Relaxed point defects in BSe (P-3m1)

Each is one defect in a periodic cell, named by the atoms that it adds and removes. Nearby atoms may have rearranged, and its site needn't be the most stable one. Unless it was free, the lattice is the bulk crystal's, which may come from another functional.

Se in place of one B atom (B23Se25, charge -1), loosely relaxed in r2SCAN+rVV10:
48
Lattice="6.5122 0 -7.1677 -3.2561 5.6397 -7.1677 3.2561 5.6397 7.1677" pbc="T T T"
Se 3.327 5.601 -13.85
Se 4.862 6.555 -8.971
Se 3.266 3.754 -8.883
Se 1.569 6.556 -8.888
B 4.869 8.443 -8.094
B 3.244 5.646 -8.025
B 4.918 2.787 -7.943
B -0.058 5.592 -7.9
B 3.288 5.666 -6.364
B 4.888 8.455 -6.402
B 1.654 2.817 -6.305
B 6.52 5.677 -6.311
B 1.605 8.45 -6.323
B 4.957 2.824 -6.231
B -0.012 5.573 -6.192
Se 3.262 7.522 -5.462
Se 4.832 10.305 -5.477
Se 3.276 1.868 -5.394
Se 1.722 4.714 -5.417
Se 4.864 4.762 -5.437
Se 0.005 7.502 -5.352
Se 6.503 7.558 -5.417
Se 6.5 2.303 -4.952
Se -1.221 4.458 -4.931
Se 8.002 6.66 -1.984
Se -0.016 9.252 -2.03
Se 1.637 0.956 -1.814
Se 6.465 3.772 -1.766
Se 4.847 6.589 -1.786
Se 0.011 3.746 -1.69
Se 3.198 3.723 -1.721
Se 1.622 6.598 -1.726
Se 3.248 9.409 -1.717
B 3.247 5.62 -0.856
B 6.491 5.657 -0.893
B 4.849 2.802 -0.831
B -0.009 5.648 -0.823
B 4.888 8.448 -0.817
B 1.612 8.503 -0.794
B 1.564 2.783 -0.715
B 3.288 5.64 0.804
B 6.506 5.668 0.795
B 1.661 8.525 0.926
B 1.571 2.824 0.988
Se 4.896 4.691 1.713
Se 1.684 4.759 1.744
Se 3.29 7.452 1.724
B 3.108 5.554 5.755

Se in place of one B atom (B23Se25, charge -3), loosely relaxed in r2SCAN+rVV10:
48
Lattice="6.5122 0 -7.1677 -3.2561 5.6397 -7.1677 3.2561 5.6397 7.1677" pbc="T T T"
Se 3.361 5.77 -13.99
Se 3.272 3.752 -8.906
Se 1.609 6.572 -8.907
Se 4.883 6.603 -8.899
B 4.943 2.746 -7.965
B -0.088 5.627 -7.985
B 3.255 5.63 -8.033
B 4.904 8.515 -7.973
B 3.249 5.635 -6.383
B 1.649 2.806 -6.313
B -0.097 5.592 -6.27
B 6.509 5.676 -6.306
B 1.599 8.441 -6.317
B 4.87 8.536 -6.266
B 4.964 2.794 -6.249
Se 1.666 4.696 -5.465
Se 4.841 4.744 -5.463
Se 3.233 7.456 -5.468
Se 3.287 1.872 -5.392
Se -0.031 7.486 -5.39
Se 6.495 7.547 -5.396
Se -1.285 4.474 -4.987
Se 4.58 10.151 -5.043
Se 6.497 2.315 -4.946
Se 1.762 1.02 -2.067
Se 8.014 6.649 -2.017
Se -0.001 9.267 -2.001
Se 0.014 3.743 -1.707
Se 3.241 3.757 -1.739
Se 6.513 3.781 -1.713
Se 1.63 6.601 -1.722
Se 4.903 6.572 -1.733
Se 3.237 9.392 -1.718
B 3.253 5.624 -0.853
B 1.571 2.728 -0.788
B 4.866 2.81 -0.825
B 0.001 5.645 -0.816
B 6.578 5.637 -0.795
B 4.894 8.45 -0.821
B 1.601 8.512 -0.784
B 3.253 5.627 0.796
B 1.541 2.761 0.926
B 6.581 5.602 0.914
B 1.632 8.525 0.928
Se 1.657 4.74 1.715
Se 4.844 4.695 1.712
Se 3.276 7.443 1.712
B 3.274 5.648 5.672

Se in place of one B atom (B23Se25, charge +2, atomic moments summing to 0.7 μB), loosely relaxed in r2SCAN+rVV10:
48
Lattice="6.5122 0 -7.1677 -3.2561 5.6397 -7.1677 3.2561 5.6397 7.1677" pbc="T T T"
Se 3.258 5.572 -13.464
Se 3.257 3.743 -8.952
Se 1.628 6.549 -8.936
Se 4.884 6.573 -8.936
B 4.889 2.819 -8.035
B 0.02 5.583 -8
B 3.263 5.613 -8.033
B 4.855 8.439 -8.002
B 3.272 5.591 -6.358
B 1.64 2.774 -6.346
B 4.846 2.833 -6.35
B 0.073 5.587 -6.311
B 6.511 5.636 -6.336
B 1.615 8.414 -6.346
B 4.844 8.392 -6.314
Se 3.261 1.828 -5.414
Se 1.703 4.639 -5.416
Se 4.882 4.698 -5.411
Se 3.225 7.443 -5.413
Se -0.004 7.47 -5.401
Se 6.51 7.499 -5.392
Se 6.508 2.069 -5.325
Se -1.284 4.482 -5.18
Se 4.563 10.14 -5.221
Se 1.681 0.95 -1.815
Se 3.253 3.738 -1.791
Se 6.503 3.732 -1.774
Se 0.006 3.756 -1.77
Se 1.625 6.578 -1.772
Se 4.882 6.555 -1.787
Se 8.082 6.594 -1.834
Se 0.001 9.347 -1.789
Se 3.259 9.373 -1.761
B 1.628 2.817 -0.86
B 4.87 2.782 -0.859
B 0.003 5.633 -0.85
B 3.252 5.612 -0.879
B 6.488 5.589 -0.855
B 4.896 8.419 -0.859
B 1.655 8.438 -0.823
B 1.666 2.829 0.826
B 3.242 5.59 0.797
B 6.437 5.593 0.834
B 1.668 8.394 0.867
Se 4.815 4.641 1.739
Se 1.632 4.7 1.752
Se 3.289 7.433 1.752
B 3.247 5.651 5.989

Se in place of one B atom (B23Se25, charge -2, atomic moments summing to 0.6 μB), loosely relaxed in r2SCAN+rVV10:
48
Lattice="6.5122 0 -7.1677 -3.2561 5.6397 -7.1677 3.2561 5.6397 7.1677" pbc="T T T"
Se 3.374 5.591 -13.913
Se 3.27 3.752 -8.899
Se 1.595 6.565 -8.898
Se 4.873 6.589 -8.933
B 4.925 2.776 -7.955
B 3.254 5.639 -8.032
B 4.887 8.49 -8.031
B -0.067 5.611 -7.946
B 3.271 5.646 -6.375
B 1.65 2.808 -6.308
B 6.509 5.683 -6.309
B 1.602 8.445 -6.319
B 4.874 8.511 -6.329
B 4.956 2.813 -6.245
B -0.038 5.583 -6.231
Se 3.25 7.481 -5.472
Se 3.279 1.872 -5.391
Se 1.7 4.703 -5.445
Se 4.854 4.75 -5.449
Se -0.014 7.496 -5.375
Se 6.496 7.562 -5.406
Se 4.673 10.225 -5.206
Se 6.498 2.289 -4.979
Se -1.232 4.47 -4.95
Se 8.009 6.657 -1.98
Se -0.011 9.265 -2.031
Se 1.703 0.992 -1.942
Se 4.881 6.579 -1.756
Se 3.22 3.741 -1.73
Se 0.01 3.752 -1.701
Se 6.487 3.78 -1.742
Se 1.627 6.599 -1.726
Se 3.243 9.401 -1.719
B 3.25 5.626 -0.856
B 1.577 2.765 -0.763
B 4.861 2.806 -0.827
B 6.534 5.644 -0.831
B -0.006 5.653 -0.82
B 4.891 8.448 -0.819
B 1.599 8.516 -0.794
B 3.26 5.634 0.799
B 1.558 2.799 0.946
B 6.536 5.629 0.867
B 1.64 8.535 0.924
Se 1.66 4.745 1.72
Se 4.854 4.696 1.707
Se 3.278 7.449 1.717
B 3.202 5.608 5.716

One interstitial Se atom (B64Se65, charge +4), relaxed in r2SCAN+rVV10:
129
Lattice="13.0243 0 0 6.5122 11.2794 0 0 0 14.3354" pbc="T T T"
B 13.025 1.015 0.569
B 3.318 1.011 0.683
B 6.515 0.973 0.693
B 9.708 1.012 0.683
B 4.891 3.792 0.68
B 8.135 3.791 0.682
B 11.391 3.795 0.654
B 14.66 3.796 0.654
B 6.513 6.579 0.661
B 9.768 6.597 0.673
B 13.027 6.604 0.673
B 16.285 6.598 0.674
B 8.137 9.367 0.656
B 11.401 9.426 0.679
B 14.656 9.425 0.681
B 17.918 9.367 0.656
Se 1.604 0.021 1.456
Se 11.424 0.019 1.46
Se 13.027 2.853 1.545
Se 4.89 0.026 1.604
Se 8.141 0.026 1.607
Se 3.257 2.863 1.593
Se 6.514 2.851 1.595
Se 9.772 2.862 1.594
Se 4.887 5.664 1.587
Se 8.143 5.665 1.584
Se 11.399 5.662 1.576
Se 14.655 5.664 1.579
Se 6.516 8.453 1.568
Se 9.771 8.48 1.583
Se 13.028 8.483 1.588
Se 16.286 8.48 1.588
Se 0.001 0.002 3.588
Se 3.251 2.799 5.578
Se 6.509 2.795 5.58
Se 9.766 2.799 5.584
Se 13.021 2.827 5.6
Se 4.881 5.616 5.589
Se 8.137 5.618 5.591
Se 11.394 5.614 5.583
Se 14.649 5.615 5.58
Se 6.51 8.427 5.621
Se 9.765 8.417 5.573
Se 13.023 8.428 5.571
Se 16.279 8.415 5.575
Se 11.396 11.254 5.56
Se 14.647 11.253 5.562
Se 8.112 11.26 5.711
Se 17.932 11.258 5.714
B 1.619 1.914 6.512
B 4.881 1.854 6.487
B 8.136 1.853 6.488
B 11.4 1.913 6.512
B 3.252 4.681 6.493
B 6.51 4.675 6.494
B 9.769 4.682 6.494
B 13.024 4.701 6.506
B 4.877 7.483 6.513
B 8.145 7.485 6.513
B 11.401 7.488 6.485
B 14.645 7.486 6.487
B 9.83 10.266 6.484
B 13.022 10.306 6.474
B 16.217 10.267 6.485
B 6.511 10.264 6.601
B 1.627 1.861 8.202
B 4.886 1.858 8.172
B 8.138 1.856 8.175
B 11.399 1.86 8.204
B 3.257 4.679 8.18
B 6.512 4.676 8.184
B 9.767 4.68 8.185
B 13.026 4.69 8.195
B 4.88 7.493 8.202
B 8.145 7.495 8.203
B 11.397 7.499 8.175
B 14.654 7.498 8.175
B 9.757 10.325 8.179
B 13.025 10.322 8.16
B 16.297 10.325 8.18
B 6.513 10.298 8.271
Se 3.26 0.919 9.085
Se 6.512 0.916 9.075
Se 9.767 0.919 9.085
Se 13.026 0.926 9.118
Se 4.884 3.735 9.08
Se 8.141 3.735 9.079
Se 11.399 3.746 9.089
Se 14.654 3.746 9.091
Se 6.514 6.554 9.095
Se 9.777 6.556 9.09
Se 13.026 6.573 9.088
Se 16.275 6.554 9.09
Se 8.16 9.367 9.126
Se 11.399 9.382 9.066
Se 14.655 9.383 9.065
Se 17.893 9.366 9.127
Se 1.643 1.913 12.377
Se 4.881 1.895 12.438
Se 8.137 1.897 12.437
Se 11.377 1.912 12.377
Se 3.261 4.725 12.412
Se 6.51 4.707 12.415
Se 9.759 4.723 12.413
Se 13.023 4.725 12.407
Se 4.883 7.534 12.411
Se 8.137 7.534 12.414
Se 11.396 7.544 12.423
Se 14.652 7.544 12.423
Se 6.511 10.354 12.386
Se 9.769 10.36 12.419
Se 13.024 10.364 12.427
Se 16.276 10.36 12.418
B 13.023 0.981 13.234
B 3.239 0.954 13.323
B 6.511 0.957 13.342
B 9.78 0.954 13.323
B 4.881 3.781 13.328
B 8.139 3.78 13.327
B 11.392 3.785 13.299
B 14.656 3.786 13.301
B 6.51 6.589 13.308
B 9.77 6.6 13.317
B 13.025 6.602 13.318
B 16.28 6.6 13.322
B 8.138 9.42 13.3
B 11.399 9.422 13.328
B 14.651 9.422 13.33
B 17.91 9.418 13.302

One interstitial Se atom (B64Se65, charge +3, atomic moments summing to 0.7 μB), loosely relaxed in r2SCAN+rVV10:
129
Lattice="13.0243 0 0 6.5122 11.2794 0 0 0 14.3354" pbc="T T T"
B 3.346 0.06 0.598
B 13.004 0.068 0.587
B 8.178 8.407 0.642
B 6.546 0.043 0.701
B 9.807 0.043 0.697
B 1.659 2.864 0.676
B 4.929 2.862 0.691
B 8.176 2.856 0.711
B 11.419 2.864 0.676
B 3.294 5.677 0.713
B 6.55 5.669 0.709
B 9.802 5.668 0.708
B 13.06 5.676 0.714
B 4.923 8.498 0.698
B 11.432 8.496 0.704
B 14.69 8.498 0.719
Se 8.174 10.371 1.295
Se 3.286 1.909 1.559
Se 6.546 1.918 1.617
Se 9.809 1.919 1.612
Se 13.055 1.914 1.555
Se 4.921 4.731 1.618
Se 8.176 4.735 1.625
Se 11.432 4.729 1.615
Se 14.69 4.73 1.616
Se 6.553 7.556 1.614
Se 9.802 7.555 1.615
Se 13.059 7.559 1.623
Se 16.324 7.56 1.623
Se 11.419 10.384 1.597
Se 14.69 10.384 1.608
Se 17.962 10.385 1.595
Se 8.169 11.243 3.591
Se 6.445 3.72 5.538
Se 9.711 3.724 5.542
Se 14.592 6.544 5.546
Se 8.077 6.55 5.548
Se 4.808 0.894 5.57
Se 8.076 0.897 5.56
Se 11.345 0.893 5.571
Se 3.19 3.725 5.554
Se 12.967 3.727 5.554
Se 4.819 6.548 5.557
Se 11.336 6.552 5.558
Se 6.451 9.366 5.614
Se 9.713 9.365 5.621
Se 12.959 9.361 5.558
Se 16.222 9.359 5.557
Se 1.566 0.911 5.86
B 8.078 2.785 6.445
B 4.822 2.781 6.465
B 11.336 2.782 6.462
B 14.591 2.874 6.522
B 6.449 5.601 6.452
B 9.706 5.605 6.454
B 12.966 5.613 6.463
B 16.216 5.61 6.463
B 8.081 8.414 6.493
B 11.351 8.415 6.496
B 14.591 8.423 6.46
B 17.837 8.416 6.485
B 12.96 11.238 6.471
B 16.219 11.236 6.468
B 9.764 11.216 6.577
B 19.422 11.219 6.569
B 8.08 2.791 8.138
B 6.453 5.605 8.141
B 9.709 5.607 8.143
B 4.827 2.792 8.153
B 11.335 2.792 8.151
B 14.593 2.805 8.21
B 12.969 5.608 8.154
B 16.223 5.607 8.153
B 8.086 8.422 8.184
B 11.348 8.422 8.184
B 14.595 8.423 8.152
B 17.849 8.424 8.177
B 12.967 11.245 8.164
B 16.219 11.243 8.162
B 19.451 11.236 8.247
B 9.741 11.235 8.251
Se 6.46 1.853 9.049
Se 9.705 1.852 9.043
Se 8.081 4.668 9.044
Se 3.209 1.864 9.098
Se 12.955 1.864 9.093
Se 4.831 4.67 9.054
Se 11.337 4.671 9.05
Se 14.597 4.687 9.086
Se 6.453 7.476 9.066
Se 9.717 7.476 9.071
Se 12.977 7.481 9.072
Se 16.221 7.483 9.061
Se 8.085 10.294 9.111
Se 11.371 10.293 9.119
Se 14.595 10.306 9.057
Se 17.823 10.294 9.11
Se 1.661 0.988 12.389
Se 4.943 0.988 12.394
Se 8.172 0.973 12.45
Se 11.395 0.991 12.383
Se 3.289 3.802 12.442
Se 6.544 3.796 12.448
Se 9.788 3.797 12.436
Se 13.05 3.806 12.434
Se 4.915 6.61 12.45
Se 8.172 6.587 12.421
Se 6.534 9.418 12.402
Se 9.813 9.417 12.407
Se 11.43 6.608 12.452
Se 14.685 6.614 12.457
Se 13.058 9.428 12.456
Se 16.308 9.429 12.453
B 13.025 0.048 13.249
B 3.316 0.044 13.256
B 6.545 0.036 13.342
B 9.803 0.037 13.339
B 1.656 2.857 13.321
B 4.916 2.854 13.335
B 11.419 2.859 13.323
B 4.918 8.49 13.346
B 8.173 8.472 13.291
B 11.431 8.487 13.35
B 8.171 2.856 13.355
B 3.289 5.675 13.36
B 6.544 5.672 13.355
B 9.8 5.669 13.353
B 13.058 5.675 13.36
B 14.686 8.492 13.362
